Relaxed structures from a DFT study of interstitial O at the metastable form of the coincidence interface of C54 TiSi2(001) with N-terminated TiN(111)

They can include metastable forms and reference structures, such as a clean host or a free molecule. Learned potentials proposed many of the starting structures, and made any amorphous part.

A slab (N76OSi80Ti97, net moment 1.7 μB), relaxed in r2SCAN with the first 59 atoms held:
254
Lattice="11.873 4.1324 0 2.3153 12.3972 0 0 0 33.23" pbc="T T F"
Ti 6.681 12.847 12.448
Ti 1.513 0.639 12.522
Ti 5.979 2.877 12.541
Ti 7.616 5.262 12.514
Ti 4.733 5.464 12.549
Ti 12.098 7.407 12.549
Ti 9.21 7.651 12.517
Ti 6.356 7.856 12.505
Ti 3.435 8.077 12.505
Ti 7.928 10.238 12.548
Ti 5.11 10.427 12.481
Ti 3.102 3.053 12.57
Ti 10.534 5.026 12.566
Ti 1.791 5.681 12.616
Ti 10.799 10.035 12.579
Ti 2.23 10.663 12.608
Ti 12.423 12.433 12.615
Ti 9.538 12.677 12.582
Ti 11.206 15.053 12.567
N 4.486 2.087 13.59
N 1.609 2.26 13.645
N 10.602 6.675 13.614
N 7.726 6.929 13.596
N 1.984 7.333 13.628
N 6.113 4.529 13.705
N 6.452 9.472 13.668
N 5.291 12.108 13.702
N 9.004 4.4 13.827
N 9.258 9.31 13.815
N 3.703 9.65 13.781
N 10.833 11.763 13.75
N 7.948 11.984 13.769
N 2.391 12.278 13.806
N 9.711 14.342 13.759
N 12.093 9.033 13.856
N 12.606 14.183 13.867
N 3.217 4.712 14.22
N 4.814 7.095 14.188
Si 4.128 8.533 15.147
Ti 4.155 11.219 15.131
Si 6.618 12.36 15.052
Ti 9.077 11.016 15.167
Si 8.97 5.514 15.3
Ti 6.744 7.011 15.324
Ti 11.276 15.274 15.314
Si 1.839 1.852 15.378
Ti 4.311 2.91 15.352
Si 6.627 4.293 15.409
Si 4.253 5.746 15.351
Ti 11.431 7.12 15.373
Si 9.136 8.355 15.383
Si 6.536 9.832 15.397
Si 11.361 12.067 15.446
Si 13.204 13.62 15.448
Si 9.004 14.188 15.393
Si 11.645 4.557 15.455
Ti 1.834 7.019 15.526
Si 11.561 9.672 15.485
Si 1.997 4.238 15.583
N 4.492 2.131 6.512
N 1.606 2.35 6.519
N 8.991 4.295 6.523
N 6.107 4.516 6.523
N 3.222 4.738 6.53
N 10.604 6.695 6.522
N 7.722 6.906 6.512
N 4.834 7.121 6.518
N 1.954 7.342 6.543
N 12.217 9.093 6.538
N 9.342 9.304 6.518
N 6.456 9.517 6.503
N 3.566 9.732 6.517
N 10.96 11.694 6.539
N 8.079 11.915 6.509
N 5.188 12.133 6.5
N 2.307 12.348 6.519
N 12.568 14.083 6.536
N 9.697 14.304 6.526
Ti 2.987 1.402 7.331
Ti 11.981 5.747 7.349
Ti 9.1 5.964 7.343
Ti 6.218 6.186 7.342
Ti 7.836 8.576 7.332
Ti 4.951 8.792 7.333
Ti 9.45 10.969 7.347
Ti 6.569 11.188 7.317
Ti 3.688 11.401 7.332
Ti 8.185 13.583 7.337
Ti 7.484 3.576 7.351
Ti 4.6 3.795 7.351
Ti 1.721 4.011 7.361
Ti 3.334 6.402 7.363
Ti 10.717 8.356 7.354
Ti 2.071 9.008 7.37
Ti 12.33 10.752 7.383
Ti 11.067 13.358 7.368
Ti 12.682 15.75 7.355
N 1.493 0.676 8.874
N 5.998 2.849 8.875
N 3.105 3.077 8.881
N 10.495 5.024 8.886
N 7.62 5.236 8.879
N 4.72 5.457 8.894
N 1.838 5.677 8.906
N 12.101 7.426 8.885
N 9.222 7.637 8.881
N 6.335 7.842 8.867
N 3.453 8.063 8.886
N 10.834 10.031 8.91
N 7.962 10.245 8.867
N 5.07 10.464 8.858
N 2.19 10.673 8.89
N 12.447 12.419 8.912
N 9.579 12.639 8.891
N 6.693 12.863 8.865
N 11.199 15.027 8.9
Ti 4.495 2.157 10.019
Ti 1.605 2.349 10.042
Ti 9 4.295 10.035
Ti 10.61 6.686 10.038
Ti 7.711 6.892 10.023
Ti 4.83 7.115 10.024
Ti 9.339 9.3 10.03
Ti 6.451 9.513 10.016
Ti 3.571 9.724 10.036
Ti 8.079 11.912 10.008
Ti 5.183 12.124 9.986
Ti 9.697 14.315 10.037
Ti 6.108 4.52 10.07
Ti 3.227 4.74 10.069
Ti 1.956 7.326 10.096
Ti 12.222 9.089 10.064
Ti 10.96 11.697 10.091
Ti 2.312 12.333 10.059
Ti 12.584 14.077 10.069
N 6.578 11.177 11.228
N 2.993 1.411 11.26
N 7.504 3.576 11.299
N 4.599 3.806 11.309
N 1.727 4.014 11.32
N 12.001 5.738 11.29
N 9.12 5.966 11.294
N 6.207 6.178 11.291
N 3.331 6.391 11.327
N 10.719 8.375 11.299
N 7.827 8.576 11.267
N 4.96 8.772 11.256
N 2.069 9.005 11.328
N 9.433 10.984 11.322
N 3.706 11.385 11.295
N 11.064 13.375 11.332
N 8.192 13.595 11.264
N 12.706 15.745 11.328
N 12.322 10.753 11.353
Ti 3.021 9.063 17.383
Ti 7.816 9.079 17.432
Si 7.787 11.812 17.425
Ti 5.476 13.25 17.373
Ti 10.165 13.196 17.443
Si 7.786 3.535 17.548
Ti 5.461 4.985 17.487
Ti 10.212 4.955 17.455
Si 7.911 6.374 17.543
Si 5.426 7.718 17.482
Si 10.205 10.436 17.543
Si 5.453 10.579 17.469
Si 3.003 11.783 17.462
Si 12.569 14.673 17.524
Si 5.507 2.239 17.587
Si 0.788 2.272 17.616
Si 3.119 3.587 17.596
Si 3.146 6.329 17.564
Si 10.186 7.67 17.579
Ti 12.629 9.088 17.649
Si 12.508 11.764 17.695
Ti 0.731 0.79 19.642
Si 3.132 2.191 19.644
Si 10.155 3.589 19.634
Si 10.259 6.333 19.642
Si 5.509 6.38 19.623
Si 3.03 7.728 19.624
Si 7.822 7.707 19.616
Ti 5.44 9.118 19.589
Si 3.113 10.473 19.584
Si 7.863 10.498 19.592
Si 5.386 11.849 19.588
Si 0.695 3.545 19.74
Si 5.451 3.559 19.68
Ti 3.111 4.968 19.701
Ti 7.84 4.957 19.661
Ti 10.213 9.079 19.706
Si 10.147 11.813 19.656
Ti 7.806 13.202 19.663
Ti 12.556 13.248 19.684
Si 10.212 14.599 19.665
Si 12.593 10.485 19.757
Ti 4.255 7.007 21.741
Si 6.654 8.408 21.703
Si 4.229 9.795 21.743
Ti 6.598 11.165 21.73
Ti 13.74 15.288 21.701
Si 4.247 1.516 21.803
Ti 1.929 2.86 21.818
Ti 6.691 2.907 21.829
Si 4.311 4.236 21.844
Si 9.093 4.301 21.781
Si 6.596 5.625 21.791
Si 11.394 5.641 21.778
Si 1.88 5.667 21.815
Ti 9.036 7.039 21.752
Si 1.903 8.41 21.824
Si 8.962 9.767 21.82
Si 4.273 12.535 21.8
Si 9.04 12.559 21.843
Si 11.322 13.852 21.846
Si 11.416 8.443 21.881
Ti 11.353 11.147 21.866
Si 11.416 4.244 23.794
Si 4.28 8.391 23.754
Si 6.796 9.737 23.8
Si 13.662 14.039 23.842
Si 1.803 4.352 23.855
Si 4.379 5.633 23.861
Si 9.018 5.688 23.947
Ti 6.609 7.089 23.901
Si 8.905 8.409 23.863
Si 6.608 12.536 23.903
Ti 11.342 15.293 23.944
Si 1.852 1.393 23.989
Si 6.842 4.467 24.008
Ti 1.992 7.037 24.025
Ti 11.455 7.017 23.99
Ti 4.295 11.117 23.971
Ti 8.991 11.124 24.038
Si 11.611 12.432 24.048
Si 8.709 13.837 23.973
Ti 4.212 2.911 24.083
Si 11.581 9.732 24.08
Si 5.572 8.927 25.744
Si 3.069 9.035 25.68
Si 10.069 12.941 25.705
Si 3.003 5.102 25.841
Si 10.103 8.952 25.772
Si 1.785 3.004 25.888
Si 6.896 11.058 25.875
Ti 6.904 2.954 26.033
Ti 5.558 5.228 26.033
Si 9.843 6.487 25.986
Ti 12.457 13.981 26.043
Ti 0.24 0.794 26.062
Ti 5.407 13.185 26.191
Si 9.306 4.002 26.412
Si 4.343 3.088 26.706
O 3.95 12.501 27.037

A slab (N76Si80Ti97, net moment 2.4 μB), relaxed in r2SCAN with the first 59 atoms held:
253
Lattice="11.873 4.1324 0 2.3153 12.3972 0 0 0 33.23" pbc="T T F"
Ti 6.681 12.847 12.448
Ti 1.513 0.639 12.522
Ti 5.979 2.877 12.541
Ti 7.616 5.262 12.514
Ti 4.733 5.464 12.549
Ti 12.098 7.407 12.549
Ti 9.21 7.651 12.517
Ti 6.356 7.856 12.505
Ti 3.435 8.077 12.505
Ti 7.928 10.238 12.548
Ti 5.11 10.427 12.481
Ti 3.102 3.053 12.57
Ti 10.534 5.026 12.566
Ti 1.791 5.681 12.616
Ti 10.799 10.035 12.579
Ti 2.23 10.663 12.608
Ti 12.423 12.433 12.615
Ti 9.538 12.677 12.582
Ti 11.206 15.053 12.567
N 4.486 2.087 13.59
N 1.609 2.26 13.645
N 10.602 6.675 13.614
N 7.726 6.929 13.596
N 1.984 7.333 13.628
N 6.113 4.529 13.705
N 6.452 9.472 13.668
N 5.291 12.108 13.702
N 9.004 4.4 13.827
N 9.258 9.31 13.815
N 3.703 9.65 13.781
N 10.833 11.763 13.75
N 7.948 11.984 13.769
N 2.391 12.278 13.806
N 9.711 14.342 13.759
N 12.093 9.033 13.856
N 12.606 14.183 13.867
N 3.217 4.712 14.22
N 4.814 7.095 14.188
Si 4.128 8.533 15.147
Ti 4.155 11.219 15.131
Si 6.618 12.36 15.052
Ti 9.077 11.016 15.167
Si 8.97 5.514 15.3
Ti 6.744 7.011 15.324
Ti 11.276 15.274 15.314
Si 1.839 1.852 15.378
Ti 4.311 2.91 15.352
Si 6.627 4.293 15.409
Si 4.253 5.746 15.351
Ti 11.431 7.12 15.373
Si 9.136 8.355 15.383
Si 6.536 9.832 15.397
Si 11.361 12.067 15.446
Si 13.204 13.62 15.448
Si 9.004 14.188 15.393
Si 11.645 4.557 15.455
Ti 1.834 7.019 15.526
Si 11.561 9.672 15.485
Si 1.997 4.238 15.583
N 4.492 2.131 6.512
N 1.606 2.35 6.519
N 8.991 4.295 6.523
N 6.107 4.516 6.523
N 3.222 4.738 6.53
N 10.604 6.695 6.522
N 7.722 6.906 6.512
N 4.834 7.121 6.518
N 1.954 7.342 6.543
N 12.217 9.093 6.538
N 9.342 9.304 6.518
N 6.455 9.517 6.503
N 3.566 9.732 6.517
N 10.96 11.694 6.539
N 8.079 11.915 6.509
N 5.188 12.133 6.5
N 2.306 12.348 6.519
N 12.568 14.083 6.536
N 9.697 14.304 6.526
Ti 2.987 1.401 7.331
Ti 11.981 5.747 7.349
Ti 9.1 5.964 7.343
Ti 6.218 6.186 7.342
Ti 7.836 8.576 7.332
Ti 4.951 8.792 7.333
Ti 9.45 10.969 7.347
Ti 6.569 11.188 7.317
Ti 3.688 11.401 7.332
Ti 8.185 13.583 7.337
Ti 7.484 3.575 7.351
Ti 4.6 3.795 7.351
Ti 1.721 4.011 7.361
Ti 3.334 6.402 7.363
Ti 10.717 8.356 7.354
Ti 2.071 9.008 7.37
Ti 12.329 10.752 7.383
Ti 11.067 13.358 7.368
Ti 12.682 15.75 7.355
N 1.493 0.676 8.874
N 5.998 2.849 8.875
N 3.105 3.077 8.881
N 10.494 5.024 8.886
N 7.62 5.236 8.879
N 4.72 5.457 8.894
N 1.838 5.677 8.906
N 12.101 7.426 8.885
N 9.222 7.637 8.881
N 6.335 7.842 8.867
N 3.453 8.063 8.886
N 10.834 10.031 8.91
N 7.962 10.245 8.867
N 5.07 10.464 8.858
N 2.19 10.673 8.89
N 12.447 12.419 8.912
N 9.579 12.639 8.891
N 6.693 12.863 8.865
N 11.199 15.027 8.9
Ti 4.495 2.157 10.019
Ti 1.605 2.349 10.042
Ti 9 4.295 10.035
Ti 10.61 6.686 10.038
Ti 7.711 6.892 10.024
Ti 4.83 7.116 10.024
Ti 9.339 9.3 10.03
Ti 6.451 9.513 10.016
Ti 3.571 9.724 10.036
Ti 8.079 11.912 10.008
Ti 5.183 12.124 9.986
Ti 9.697 14.315 10.037
Ti 6.108 4.52 10.07
Ti 3.227 4.74 10.069
Ti 1.955 7.326 10.095
Ti 12.222 9.089 10.065
Ti 10.96 11.697 10.091
Ti 2.312 12.333 10.059
Ti 12.584 14.077 10.069
N 6.578 11.177 11.228
N 2.993 1.411 11.26
N 7.504 3.576 11.299
N 4.599 3.806 11.309
N 1.727 4.014 11.32
N 12.001 5.738 11.29
N 9.12 5.966 11.294
N 6.207 6.177 11.291
N 3.331 6.391 11.327
N 10.719 8.375 11.299
N 7.827 8.576 11.267
N 4.96 8.772 11.256
N 2.068 9.005 11.328
N 9.433 10.984 11.322
N 3.706 11.385 11.295
N 11.063 13.375 11.332
N 8.192 13.595 11.264
N 12.706 15.745 11.328
N 12.322 10.753 11.353
Ti 3.021 9.064 17.383
Ti 7.816 9.078 17.431
Si 7.786 11.81 17.425
Ti 10.165 13.194 17.445
Ti 5.475 13.251 17.374
Si 7.787 3.534 17.545
Ti 5.462 4.987 17.483
Ti 10.211 4.955 17.457
Si 7.911 6.376 17.543
Si 5.425 7.72 17.481
Si 10.208 10.433 17.547
Si 5.455 10.581 17.469
Si 3.003 11.784 17.461
Si 12.569 14.674 17.525
Si 5.507 2.238 17.585
Si 0.787 2.274 17.615
Si 3.119 3.588 17.595
Si 3.147 6.331 17.564
Si 10.186 7.672 17.582
Ti 12.629 9.091 17.65
Si 12.507 11.763 17.699
Ti 0.731 0.793 19.64
Si 3.129 2.188 19.642
Si 10.155 3.59 19.638
Si 10.26 6.333 19.646
Si 5.506 6.379 19.617
Si 3.027 7.732 19.622
Si 7.823 7.707 19.616
Ti 5.437 9.122 19.59
Si 3.109 10.476 19.585
Si 7.866 10.495 19.588
Si 5.383 11.852 19.589
Si 0.691 3.546 19.739
Si 5.451 3.561 19.671
Ti 3.107 4.967 19.702
Ti 7.841 4.955 19.658
Ti 10.209 9.078 19.717
Si 10.152 11.809 19.663
Ti 7.809 13.2 19.662
Ti 12.556 13.248 19.688
Si 10.216 14.599 19.663
Si 12.591 10.484 19.765
Ti 4.255 7.016 21.731
Si 6.652 8.413 21.696
Si 4.226 9.817 21.744
Ti 6.608 11.158 21.718
Ti 13.74 15.291 21.706
Si 4.258 1.53 21.791
Ti 1.933 2.87 21.814
Ti 6.691 2.91 21.818
Si 4.31 4.238 21.837
Si 9.092 4.31 21.79
Si 6.591 5.618 21.775
Si 11.399 5.64 21.778
Si 1.878 5.66 21.827
Ti 9.034 7.041 21.755
Si 1.904 8.411 21.828
Si 8.96 9.767 21.846
Si 4.268 12.541 21.807
Si 9.046 12.553 21.845
Si 11.419 8.438 21.892
Ti 11.352 11.142 21.879
Si 11.321 13.848 21.853
Si 4.255 8.415 23.739
Si 11.403 4.255 23.801
Si 4.351 5.644 23.841
Si 6.77 9.719 23.826
Si 6.622 12.513 23.837
Si 13.663 14.039 23.845
Si 1.802 4.346 23.869
Ti 6.578 7.081 23.864
Si 8.882 8.406 23.882
Si 1.885 1.41 23.977
Si 6.829 4.457 24.002
Si 8.977 5.705 23.955
Ti 1.976 7.043 24.038
Ti 11.483 6.994 24.002
Ti 4.285 11.157 24.015
Si 8.731 13.862 23.969
Ti 11.331 15.288 23.954
Ti 4.216 2.931 24.071
Si 11.569 9.716 24.11
Ti 8.952 11.149 24.077
Si 11.608 12.439 24.051
Si 3.083 9.022 25.701
Si 10.09 12.984 25.711
Si 5.559 8.697 25.761
Si 10.098 8.882 25.793
Si 1.85 2.947 25.949
Si 2.979 5.135 25.85
Si 6.558 10.934 25.883
Ti 0.334 0.815 25.987
Ti 5.571 5.322 25.992
Si 9.964 6.375 25.97
Ti 5.679 13.3 26.026
Ti 12.49 13.973 26.045
Ti 6.873 2.973 26.051
Si 9.341 3.975 26.439
Si 4.349 3.207 26.713

A slab (N76OSi80Ti97, net moment 0.6 μB), relaxed in r2SCAN with the first 59 atoms held:
254
Lattice="11.873 4.1324 0 2.3153 12.3972 0 0 0 33.23" pbc="T T F"
Ti 6.681 12.847 12.448
Ti 1.513 0.639 12.522
Ti 5.979 2.877 12.541
Ti 7.616 5.262 12.514
Ti 4.733 5.464 12.549
Ti 12.098 7.407 12.549
Ti 9.21 7.651 12.517
Ti 6.356 7.856 12.505
Ti 3.435 8.077 12.505
Ti 7.928 10.238 12.548
Ti 5.11 10.427 12.481
Ti 3.102 3.053 12.57
Ti 10.534 5.026 12.566
Ti 1.791 5.681 12.616
Ti 10.799 10.035 12.579
Ti 2.23 10.663 12.608
Ti 12.423 12.433 12.615
Ti 9.538 12.677 12.582
Ti 11.206 15.053 12.567
N 4.486 2.087 13.59
N 1.609 2.26 13.645
N 10.602 6.675 13.614
N 7.726 6.929 13.596
N 1.984 7.333 13.628
N 6.113 4.529 13.705
N 6.452 9.472 13.668
N 5.291 12.108 13.702
N 9.004 4.4 13.827
N 9.258 9.31 13.815
N 3.703 9.65 13.781
N 10.833 11.763 13.75
N 7.948 11.984 13.769
N 2.391 12.278 13.806
N 9.711 14.342 13.759
N 12.093 9.033 13.856
N 12.606 14.183 13.867
N 3.217 4.712 14.22
N 4.814 7.095 14.188
Si 4.128 8.533 15.147
Ti 4.155 11.219 15.131
Si 6.618 12.36 15.052
Ti 9.077 11.016 15.167
Si 8.97 5.514 15.3
Ti 6.744 7.011 15.324
Ti 11.276 15.274 15.314
Si 1.839 1.852 15.378
Ti 4.311 2.91 15.352
Si 6.627 4.293 15.409
Si 4.253 5.746 15.351
Ti 11.431 7.12 15.373
Si 9.136 8.355 15.383
Si 6.536 9.832 15.397
Si 11.361 12.067 15.446
Si 13.204 13.62 15.448
Si 9.004 14.188 15.393
Si 11.645 4.557 15.455
Ti 1.834 7.019 15.526
Si 11.561 9.672 15.485
Si 1.997 4.238 15.583
N 4.492 2.131 6.512
N 1.606 2.35 6.52
N 8.991 4.295 6.523
N 6.107 4.516 6.523
N 3.222 4.738 6.531
N 10.604 6.695 6.522
N 7.722 6.906 6.512
N 4.834 7.121 6.518
N 1.954 7.342 6.543
N 12.217 9.093 6.538
N 9.342 9.304 6.518
N 6.455 9.517 6.503
N 3.566 9.732 6.517
N 10.96 11.694 6.539
N 8.079 11.915 6.509
N 5.188 12.133 6.5
N 2.306 12.348 6.519
N 12.568 14.083 6.536
N 9.697 14.304 6.526
Ti 2.987 1.401 7.331
Ti 11.981 5.747 7.349
Ti 9.1 5.964 7.343
Ti 6.218 6.186 7.342
Ti 7.836 8.576 7.332
Ti 4.951 8.792 7.333
Ti 9.45 10.969 7.347
Ti 6.569 11.188 7.317
Ti 3.688 11.401 7.332
Ti 8.185 13.583 7.337
Ti 7.484 3.576 7.351
Ti 4.6 3.795 7.351
Ti 1.721 4.011 7.361
Ti 3.334 6.403 7.363
Ti 10.717 8.356 7.354
Ti 2.071 9.008 7.37
Ti 12.33 10.752 7.383
Ti 11.067 13.358 7.368
Ti 12.682 15.75 7.355
N 1.493 0.676 8.874
N 5.998 2.849 8.876
N 3.106 3.077 8.881
N 10.495 5.024 8.886
N 7.62 5.236 8.88
N 4.72 5.457 8.894
N 1.838 5.677 8.906
N 12.101 7.426 8.885
N 9.222 7.636 8.881
N 6.335 7.842 8.867
N 3.452 8.063 8.886
N 10.834 10.031 8.911
N 7.962 10.245 8.867
N 5.07 10.464 8.858
N 2.19 10.673 8.89
N 12.447 12.419 8.912
N 9.579 12.639 8.891
N 6.693 12.862 8.865
N 11.199 15.028 8.9
Ti 4.495 2.157 10.019
Ti 1.605 2.348 10.043
Ti 9 4.295 10.035
Ti 10.609 6.686 10.038
Ti 7.711 6.892 10.024
Ti 4.83 7.115 10.024
Ti 9.339 9.3 10.03
Ti 6.451 9.513 10.016
Ti 3.571 9.724 10.036
Ti 8.079 11.912 10.008
Ti 5.183 12.124 9.986
Ti 9.697 14.315 10.037
Ti 6.108 4.52 10.07
Ti 3.227 4.74 10.069
Ti 1.956 7.326 10.096
Ti 12.222 9.088 10.064
Ti 10.96 11.697 10.091
Ti 2.311 12.333 10.06
Ti 12.584 14.076 10.069
N 6.578 11.177 11.229
N 2.993 1.411 11.26
N 7.504 3.576 11.299
N 4.599 3.806 11.309
N 1.727 4.014 11.32
N 12.001 5.738 11.29
N 9.12 5.966 11.294
N 6.206 6.177 11.291
N 3.331 6.391 11.327
N 10.719 8.376 11.299
N 7.827 8.576 11.268
N 4.96 8.772 11.256
N 2.068 9.005 11.328
N 9.433 10.984 11.323
N 3.706 11.385 11.295
N 11.064 13.375 11.332
N 8.192 13.595 11.264
N 12.706 15.745 11.328
N 12.322 10.753 11.353
Ti 3.022 9.061 17.388
Ti 7.818 9.075 17.431
Si 7.785 11.809 17.42
Ti 5.476 13.249 17.376
Ti 10.164 13.196 17.432
Si 7.787 3.543 17.541
Ti 5.462 4.993 17.485
Ti 10.213 4.954 17.457
Si 7.914 6.377 17.548
Si 5.423 7.718 17.489
Si 10.207 10.435 17.536
Si 5.452 10.571 17.476
Si 3.005 11.776 17.463
Si 12.568 14.672 17.524
Si 5.503 2.246 17.576
Si 0.782 2.272 17.61
Si 3.12 3.595 17.598
Si 3.147 6.33 17.568
Si 10.188 7.669 17.577
Ti 12.629 9.094 17.647
Si 12.507 11.762 17.699
Ti 0.728 0.787 19.635
Si 3.126 2.185 19.636
Si 10.166 3.588 19.634
Si 10.238 6.332 19.641
Si 5.514 6.386 19.641
Si 3.034 7.721 19.634
Si 7.802 7.704 19.632
Ti 5.447 9.107 19.608
Si 3.117 10.467 19.597
Si 7.861 10.487 19.598
Si 5.395 11.848 19.591
Si 10.154 11.814 19.641
Ti 7.804 13.206 19.643
Si 10.215 14.59 19.634
Si 0.691 3.547 19.72
Si 5.432 3.573 19.661
Ti 3.093 4.976 19.716
Ti 7.832 4.953 19.669
Ti 10.204 9.083 19.692
Ti 12.559 13.247 19.686
Si 12.598 10.484 19.765
Si 11.401 5.626 21.738
Ti 6.615 11.149 21.737
Ti 13.746 15.301 21.708
Si 4.276 1.542 21.78
Ti 1.929 2.9 21.8
Ti 6.687 2.902 21.762
Si 4.317 4.264 21.843
Si 9.069 4.262 21.768
Si 6.607 5.645 21.823
Ti 4.256 7.016 21.762
Ti 9.037 7.036 21.774
Si 1.918 8.41 21.83
Si 6.66 8.392 21.759
Si 11.406 8.443 21.83
Si 8.941 9.75 21.814
Si 4.239 9.774 21.759
Ti 11.342 11.149 21.85
Si 9.038 12.544 21.803
Si 4.286 12.557 21.78
Si 11.312 13.86 21.829
Si 1.873 5.659 21.883
Si 4.273 8.378 23.829
Si 6.816 9.754 23.838
Si 13.599 14.012 23.809
Si 1.871 1.498 23.893
Si 11.439 4.239 23.871
Si 1.726 4.335 23.916
Si 9.001 5.596 23.887
Si 4.383 5.654 23.89
Ti 11.332 6.975 23.853
Ti 4.362 11.134 23.942
Si 6.623 12.6 23.877
Si 8.769 13.885 23.877
Ti 11.319 15.293 23.946
Si 6.739 4.252 23.984
Si 8.888 8.373 23.972
Si 11.459 9.684 24.036
Ti 8.998 11.148 24.017
Si 11.585 12.471 24.032
Ti 4.242 2.906 24.053
Ti 6.617 7.029 24.051
Ti 1.955 7.07 24.077
Si 2.996 5.043 25.742
Si 3.059 9.325 25.718
Si 10.058 12.936 25.681
Si 5.479 9.178 25.766
Si 8.487 6.747 25.937
Si 10.341 8.347 25.866
Si 6.804 11.212 25.866
Ti 5.631 5.169 26.026
Ti 10.522 5.29 25.966
Si 2.919 11.881 25.999
Ti 5.232 13.249 25.99
Ti 6.483 2.66 26.133
Ti 12.402 14.182 26.06
O 6.854 6.646 26.266
Si 8.513 3.964 26.439
Si 4.034 3.125 26.709
